Relaxed surfaces of GaInNa2Ge4N8 (Pc)

Miller indices refer to the conventional cell with roughly a = 8.5 Å, b = 5.6 Å, c = 8.5 Å, beta = 103.8°. A slab's termination, or an adsorbate's site, needn't be the most stable one. Unless it was free, the lattice is the bulk crystal's, which may come from another functional.

A (010) slab (4 Ga, 16 Ge, 4 In, 32 N and 8 Na atoms), relaxed in r2SCAN+rVV10:
64
Lattice="8.521 0 0 -2.0273 8.3076 0 0 0 24.3959" pbc="T T F"
Na 3.562 0.467 7.121
Na 6.685 4.462 7.096
N -0.511 6.53 7.303
N 5.051 2.341 7.47
N 2.202 3.868 7.832
N 5.383 8.193 7.917
Ge 1.041 2.551 8.087
Ge 4.273 6.802 8.054
In 1.08 5.698 8.348
Ge 3.995 3.449 8.405
N 4.853 5.154 8.41
Ge -1.337 7.686 8.396
N 1.713 0.978 8.548
Ga 6.432 1.569 8.488
N 2.624 7.213 8.617
N -0.615 2.953 8.655
N 3.669 2.923 10.229
N -1.596 7.204 10.2
N 5.874 1.042 10.322
Ga 2.323 1.506 10.372
Ge -0.358 3.594 10.435
N 0.543 5.201 10.432
In 5.516 5.645 10.434
Ge 2.827 7.823 10.389
N 6.448 3.851 11.028
N 1.107 8.161 10.982
Na 7.813 0.48 11.234
Ge 5.202 2.501 11.195
Na 2.527 4.568 11.201
Ge -0.118 6.757 11.172
N 0.714 2.296 11.343
N 3.761 6.533 11.409
N -0.499 6.533 12.987
N 4.975 2.296 13.053
Na 3.552 0.48 13.162
Ge 0.941 2.501 13.201
Na 6.788 4.568 13.194
Ge 4.143 6.757 13.224
N 2.188 3.851 13.368
N 5.367 8.161 13.414
Ga 6.583 1.506 14.024
Ge 3.903 3.594 13.961
N 4.804 5.201 13.964
In 1.255 5.645 13.962
Ge -1.434 7.823 14.007
N 1.613 1.042 14.074
N -0.592 2.923 14.167
N 2.665 7.204 14.196
N 3.646 2.953 15.741
N 5.974 0.978 15.848
N -1.636 7.213 15.779
Ga 2.171 1.569 15.908
Ge -0.266 3.449 15.991
N 0.592 5.154 15.986
In 5.34 5.698 16.048
Ge 2.923 7.686 16
Ge 5.302 2.551 16.309
Ge 0.013 6.802 16.342
N 1.122 8.193 16.479
N 6.462 3.868 16.564
N 0.791 2.341 16.926
N 3.75 6.53 17.093
Na 7.822 0.467 17.275
Na 2.424 4.462 17.3

A (21-2) slab (8 Ga, 32 Ge, 8 In, 64 N and 16 Na atoms), relaxed in r2SCAN+rVV10 with the first 64 atoms held:
128
Lattice="10.5444 0 0 -5.2476 12.9777 0 0 0 24.9752" pbc="T T F"
N 7.04 8.324 10.283
N 1.826 4.718 10.394
Ge -0.03 4.962 10.449
N 1.828 8.422 10.388
N -3.069 11.773 10.436
In -0.09 1.783 10.506
N 7.02 4.671 10.542
Ge 5.197 4.934 10.54
Ge -0.011 8.277 10.493
Na -0.078 11.53 10.548
Ga 5.23 1.819 10.571
Ge 5.209 8.212 10.579
Na 5.139 11.498 10.571
N 2.25 11.598 10.584
N 2.008 1.82 10.803
N 7.185 1.766 10.848
N -0.446 6.594 11.228
N 4.451 3.442 11.3
N -0.88 3.581 11.338
Ge 2.594 0.244 11.52
Ge 2.613 3.416 11.477
N 4.874 6.545 11.452
Na 2.546 6.608 11.496
Na 7.763 6.603 11.534
Ga 2.606 9.822 11.486
In -2.714 9.896 11.488
Ge 7.821 0.177 11.587
Ge 7.833 3.371 11.575
N -0.616 9.617 11.593
N 4.45 0.406 11.709
N 4.562 9.601 11.662
N 9.644 0.297 11.82
N 1.744 0.099 13.155
N 7.075 0.197 13.26
N 2.178 3.548 13.309
N 1.826 9.471 13.266
Ge -0.03 9.714 13.322
Ge 5.236 0.052 13.366
Na -0.158 3.273 13.443
Na 5.17 3.305 13.421
In -0.09 6.536 13.379
Ga 5.23 6.572 13.443
N -3.525 9.424 13.414
Ge 5.197 9.686 13.413
N 7.498 3.373 13.457
Ge 5.209 12.964 13.451
N 7.185 6.519 13.721
N 2.008 6.572 13.675
N -0.446 11.346 14.101
N 4.451 8.195 14.173
N -0.88 8.333 14.211
Ge 2.613 8.168 14.35
N 4.874 11.297 14.324
Ga 7.854 1.597 14.359
In 2.533 1.671 14.361
Ge 2.594 4.996 14.393
Ge -2.711 8.124 14.448
Na -2.781 11.355 14.407
Na 2.546 11.361 14.368
N 4.632 1.391 14.466
N 9.809 1.376 14.535
Ge 7.821 4.929 14.459
N 4.45 5.159 14.582
N -0.901 5.049 14.693
N 6.865 3.645 7.216
Na 5.039 6.647 7.269
Na -0.167 6.736 7.258
N 1.926 3.744 7.383
N 7.451 7.005 7.524
N -3.408 12.948 7.617
N 2.14 6.841 7.748
N 7.139 -0.001 7.813
N -3.134 10 7.842
Ge 0.137 0.192 7.86
Ge 0.295 3.513 7.876
In 5.374 9.91 7.907
Ge 5.441 0.206 8.01
Ge 5.342 3.475 7.989
N 1.951 9.968 7.952
Ga 0.1 10.033 8.085
N -0.44 1.839 8.32
N -0.799 11.696 8.257
N 4.415 11.741 8.291
Na 7.856 2.023 8.448
In 7.744 5.178 8.44
Na 2.593 1.912 8.479
Ga 2.538 5.187 8.519
N 4.812 1.778 8.638
Ge -2.671 8.342 8.596
Ge -2.655 11.613 8.564
N -0.671 4.818 8.674
Ge 2.528 8.284 8.681
Ge 2.585 11.56 8.673
N 4.491 4.879 8.785
N -0.799 8.593 8.841
N 4.377 8.439 8.932
N 1.73 4.798 16.059
N 7.066 1.265 16.153
Ge 5.182 1.593 16.221
N 7.048 4.972 16.171
N 2.153 8.321 16.191
N 1.715 1.278 16.311
Ge -0.145 1.57 16.304
N -3.025 8.139 16.317
In -0.079 11.256 16.305
Ga 5.254 11.329 16.347
Ge -0.137 4.698 16.386
Ge 5.169 4.797 16.361
Na 5.284 7.875 16.473
Na -0.076 7.985 16.529
N -3.38 11.271 16.72
N 1.987 11.279 16.73
Ga -2.412 6.339 16.946
Ge 2.964 9.749 16.939
Ge -2.595 12.891 16.948
Ge 2.738 12.895 16.87
N 4.785 3.125 16.98
N 4.397 0.115 17.104
N -0.582 3.077 17.095
In 2.693 6.374 17.1
Ge -2.449 9.693 17.081
N 4.485 12.973 17.08
N 4.634 9.863 17.305
N -0.709 6.037 17.494
Na 2.523 3.188 17.643
Na 7.665 3.231 17.647
N 4.622 6.029 17.595
N -0.826 9.845 17.632

A (010) slab (6 Ga, 24 Ge, 6 In, 48 N and 12 Na atoms), relaxed in r2SCAN+rVV10 with the first 40 atoms held:
96
Lattice="8.521 0 0 -2.0273 8.3076 0 0 0 29.9491" pbc="T T F"
Na 7.815 0.454 11.282
Na 2.534 4.542 11.267
N 0.723 2.291 11.359
N 3.77 6.541 11.433
N 4.984 2.291 13.037
N -0.49 6.541 12.963
Na 3.554 0.454 13.114
Na 6.795 4.542 13.129
Ge 0.964 2.513 13.21
Ge 4.167 6.759 13.233
N 2.195 3.864 13.433
N 5.371 8.173 13.47
Ge 3.922 3.546 14.012
N 4.805 5.18 13.955
In 1.202 5.668 14.026
Ge -1.404 7.806 14.024
N 1.625 1.049 14.093
Ga 6.535 1.53 14.09
N -0.573 2.907 14.188
N 2.68 7.177 14.21
N -1.581 7.177 15.739
N 3.688 2.907 15.761
N 5.886 1.049 15.856
Ga 2.275 1.53 15.859
Ge -0.338 3.546 15.938
In 5.463 5.668 15.923
Ge 2.856 7.806 15.925
N 0.544 5.18 15.994
N 6.455 3.864 16.516
N 1.111 8.173 16.479
Ge 5.225 2.513 16.739
Ge -0.094 6.759 16.716
Na 7.815 0.454 16.835
Na 2.534 4.542 16.82
N 0.723 2.291 16.912
N 3.77 6.541 16.986
N -0.49 6.541 18.516
N 4.984 2.291 18.59
Na 3.554 0.454 18.667
Na 6.795 4.542 18.682
Na 3.576 0.459 7.123
Na 6.7 4.455 7.092
N -0.493 6.524 7.3
N 5.065 2.335 7.47
N 2.217 3.86 7.818
N 5.395 8.187 7.902
Ge 4.288 6.795 8.044
Ge 1.057 2.545 8.077
In 1.097 5.688 8.343
Ge 4.007 3.444 8.401
N 4.866 5.149 8.404
Ge -1.327 7.679 8.389
N 1.725 0.972 8.543
Ga 6.447 1.562 8.484
N -0.598 2.944 8.649
N 2.642 7.202 8.616
N 3.674 2.922 10.226
N -1.591 7.2 10.193
N 5.892 1.034 10.318
Ga 2.331 1.502 10.364
Ge -0.343 3.585 10.426
N 0.565 5.189 10.426
In 5.515 5.644 10.429
Ge 2.842 7.817 10.384
N 6.455 3.844 10.997
N 1.116 8.153 10.958
Ge 5.212 2.494 11.185
Ge -0.106 6.747 11.153
Ge 0.951 2.494 18.764
Ge 4.155 6.747 18.796
N 2.195 3.844 18.952
N 5.376 8.153 18.991
Ge 3.918 3.585 19.523
N 4.825 5.189 19.523
In 1.254 5.644 19.521
N 1.631 1.034 19.631
Ga 6.591 1.502 19.585
Ge -1.418 7.817 19.565
N -0.586 2.922 19.723
N 2.67 7.2 19.756
N 3.663 2.944 21.3
N -1.619 7.202 21.333
N 5.985 0.972 21.406
Ga 2.187 1.562 21.465
Ge -0.253 3.444 21.548
N 0.605 5.149 21.545
In 5.357 5.688 21.606
Ge 2.934 7.679 21.56
Ge 5.318 2.545 21.872
Ge 0.028 6.795 21.905
N 1.135 8.187 22.047
N 6.477 3.86 22.131
N 0.804 2.335 22.479
N 3.767 6.524 22.649
Na 7.837 0.459 22.827
Na 2.439 4.455 22.857
